Relaxed crystal structures

Mn3TeO8 (P1), relaxed in r2SCAN+U:
{"group": "P1", "cell": {"a": 4.546, "b": 4.909, "c": 5.581, "alpha": 87.87, "beta": 87.43, "gamma": 85.61}, "sites": [["Mn", "1a", 0, 0, 0], ["Mn", "1a", 0.0123, 0.4994, 0.3125], ["Mn", "1a", 0.5049, 0.0023, 0.4891], ["Te", "1a", 0.5041, 0.4965, 0.7926], ["O", "1a", 0.2425, 0.1698, 0.2754], ["O", "1a", 0.2407, 0.6621, 0.0307], ["O", "1a", 0.2746, 0.1816, 0.7598], ["O", "1a", 0.2827, 0.6925, 0.5407], ["O", "1a", 0.7275, 0.3089, 0.5314], ["O", "1a", 0.729, 0.807, 0.7448], ["O", "1a", 0.7615, 0.331, 0.0219], ["O", "1a", 0.7684, 0.8351, 0.2599]]}
